Relaxed point defects in Zr2CN (R-3m)

Each is one defect in a periodic cell, named by the atoms that it adds and removes. Nearby atoms may have rearranged, and its site needn't be the most stable one. Unless it was free, the lattice is the bulk crystal's, which may come from another functional.

Sn in place of one Zr atom (C16N16SnZr31), relaxed in r2SCAN:
64
Lattice="6.576 -3.7966 -5.3725 0 7.5933 -5.3725 6.576 3.7966 5.3725" pbc="T T T"
N 6.58 0.008 -8.055
N 4.946 2.855 -8.064
N 8.214 2.855 -8.064
N 3.297 5.694 -8.055
N 6.58 5.686 -8.064
N 9.862 5.694 -8.055
Zr 6.58 -1.898 -6.704
Zr 1.646 6.647 -6.704
Zr 11.514 6.647 -6.704
Sn 6.58 3.799 -6.586
C 4.942 -0.942 -5.369
C 8.217 -0.942 -5.369
C 3.297 1.903 -5.373
C 6.58 1.888 -5.37
C 9.863 1.904 -5.373
C 1.655 4.751 -5.369
C 4.925 4.754 -5.37
C 8.235 4.754 -5.37
C 11.504 4.751 -5.369
C 3.293 7.588 -5.369
C 6.58 7.589 -5.373
C 9.867 7.588 -5.369
Zr 6.58 0 -4.049
Zr 4.912 2.836 -4.016
Zr 8.247 2.836 -4.016
Zr 3.29 5.698 -4.049
Zr 6.58 5.724 -4.016
Zr 9.87 5.698 -4.049
N 4.942 0.948 -2.693
N 8.217 0.948 -2.693
N 1.646 0.95 -2.688
N 3.292 3.806 -2.693
N 6.58 3.799 -2.695
N 9.867 3.806 -2.693
N 4.93 6.642 -2.693
N 8.23 6.642 -2.693
Zr 4.924 -0.927 -1.332
Zr 8.236 -0.927 -1.333
Zr 3.29 1.899 -1.331
Zr 6.58 1.902 -1.327
Zr 9.87 1.899 -1.331
Zr 1.66 4.727 -1.332
Zr 4.937 4.747 -1.327
Zr 8.222 4.747 -1.327
Zr 11.5 4.727 -1.332
Zr 3.315 7.596 -1.332
Zr 6.58 7.598 -1.331
Zr 9.844 7.596 -1.332
C 0.004 0.002 0.002
C 4.937 2.85 -0.001
C 8.223 2.85 -0.001
C 6.58 5.696 -0.001
Zr 1.649 0.952 1.322
Zr 4.933 0.956 1.328
Zr 8.227 0.956 1.328
Zr 11.511 0.952 1.322
Zr 3.294 3.794 1.328
Zr 6.58 3.799 1.331
Zr 9.865 3.794 1.328
Zr 4.941 6.647 1.328
Zr 8.218 6.646 1.328
Zr 6.58 9.493 1.322
N 6.58 1.902 2.684
N 4.937 4.747 2.684

Sn in place of one C atom (C15N16SnZr32), relaxed in r2SCAN:
64
Lattice="6.576 -3.7966 -5.3725 0 7.5933 -5.3725 6.576 3.7966 5.3725" pbc="T T T"
Zr 6.576 -1.712 -6.837
Zr 1.805 6.551 -6.837
Zr 11.347 6.551 -6.837
Zr 4.9 0.968 -6.678
Zr 8.252 0.968 -6.678
Zr 3.288 3.76 -6.678
Zr 6.576 3.797 -6.707
Zr 9.864 3.76 -6.678
Zr 4.964 6.662 -6.678
Zr 8.188 6.662 -6.678
C 4.917 -0.923 -5.373
C 3.288 1.898 -5.373
C 6.576 1.905 -5.367
C 1.659 4.72 -5.373
C 4.938 4.743 -5.367
C 8.214 4.743 -5.367
Zr 6.576 0.001 -4.046
Zr 4.944 2.854 -4.034
Zr 8.208 2.854 -4.034
Zr 3.289 5.695 -4.046
Zr 6.576 5.681 -4.034
Zr 9.863 5.695 -4.046
N 3.288 -1.898 -2.686
N 1.671 0.965 -2.723
N 4.938 0.959 -2.686
N 8.214 0.959 -2.686
N 11.481 0.965 -2.723
N 0 3.797 -2.686
N 3.299 3.797 -2.686
N 6.576 3.797 -2.686
N 9.852 3.797 -2.686
N 4.938 6.634 -2.686
N 8.214 6.634 -2.686
N 6.576 9.46 -2.723
N 6.576 -1.867 -2.649
N 1.671 6.628 -2.649
N 11.481 6.628 -2.649
Zr 3.289 1.899 -1.326
Zr 6.576 1.912 -1.338
Zr 9.863 1.899 -1.326
Zr 4.944 4.739 -1.338
Zr 8.208 4.739 -1.338
Zr 6.576 7.593 -1.326
Sn 0 0 0
C 3.318 0 0
C 6.576 0 0
C 9.834 0 0
C 1.659 2.873 0
C 4.938 2.851 -0.006
C 8.214 2.851 -0.006
C 3.288 5.695 0
C 6.576 5.689 -0.006
C 4.917 8.516 0
Zr 4.964 0.931 1.306
Zr 8.188 0.931 1.306
Zr 3.288 3.834 1.306
Zr 6.576 3.797 1.335
Zr 9.864 3.834 1.306
Zr 4.9 6.625 1.306
Zr 8.252 6.625 1.306
Zr 1.805 1.042 1.465
Zr 11.347 1.042 1.465
Zr 6.576 9.306 1.465
N 3.288 1.898 2.686

Sn in place of one N atom (C16N15SnZr32), relaxed in r2SCAN:
64
Lattice="6.576 -3.7966 -5.3725 0 7.5933 -5.3725 6.576 3.7966 5.3725" pbc="T T T"
N 4.94 2.852 -8.07
N 8.212 2.852 -8.07
N 6.576 5.685 -8.07
Zr 6.576 -1.91 -6.695
Zr 4.961 0.935 -6.723
Zr 8.191 0.935 -6.723
Zr 3.29 3.829 -6.723
Zr 6.576 3.797 -6.691
Zr 9.862 3.829 -6.723
Zr 1.634 6.65 -6.695
Zr 4.905 6.627 -6.723
Zr 8.247 6.627 -6.723
Zr 11.518 6.65 -6.695
C 4.938 -0.96 -5.373
C 3.288 1.898 -5.373
C 6.576 1.875 -5.405
C 1.638 4.756 -5.373
C 4.912 4.758 -5.405
C 8.24 4.758 -5.405
Zr 4.781 2.76 -4.149
Zr 8.371 2.76 -4.149
Zr 6.576 5.869 -4.149
Zr 6.576 0.009 -4.043
Zr 3.296 5.691 -4.043
Zr 9.856 5.691 -4.043
N 3.288 -1.898 -2.686
N 4.901 0.895 -2.686
N 8.251 0.895 -2.686
N 0 3.797 -2.686
N 3.225 3.797 -2.686
Sn 6.576 3.797 -2.686
N 9.927 3.797 -2.686
N 4.901 6.699 -2.686
N 8.251 6.699 -2.686
Zr 3.296 1.903 -1.329
Zr 9.856 1.903 -1.329
Zr 6.576 7.585 -1.329
Zr 6.576 1.724 -1.223
Zr 4.781 4.833 -1.223
Zr 8.371 4.833 -1.223
C 0 0 0
C 3.276 0 0
C 6.576 0 0
C 9.876 0 0
C 1.638 2.837 0
C 4.912 2.836 0.033
C 8.24 2.836 0.033
C 3.288 5.695 0
C 6.576 5.718 0.033
C 4.938 8.553 0
Zr 1.634 0.943 1.322
Zr 11.518 0.943 1.322
Zr 6.576 3.797 1.319
Zr 6.576 9.503 1.322
Zr 4.905 0.967 1.351
Zr 8.247 0.967 1.351
Zr 3.29 3.764 1.351
Zr 9.862 3.764 1.351
Zr 4.961 6.659 1.351
Zr 8.191 6.659 1.351
N 3.288 1.898 2.686
N 6.576 1.908 2.698
N 4.94 4.741 2.698
N 8.212 4.741 2.698
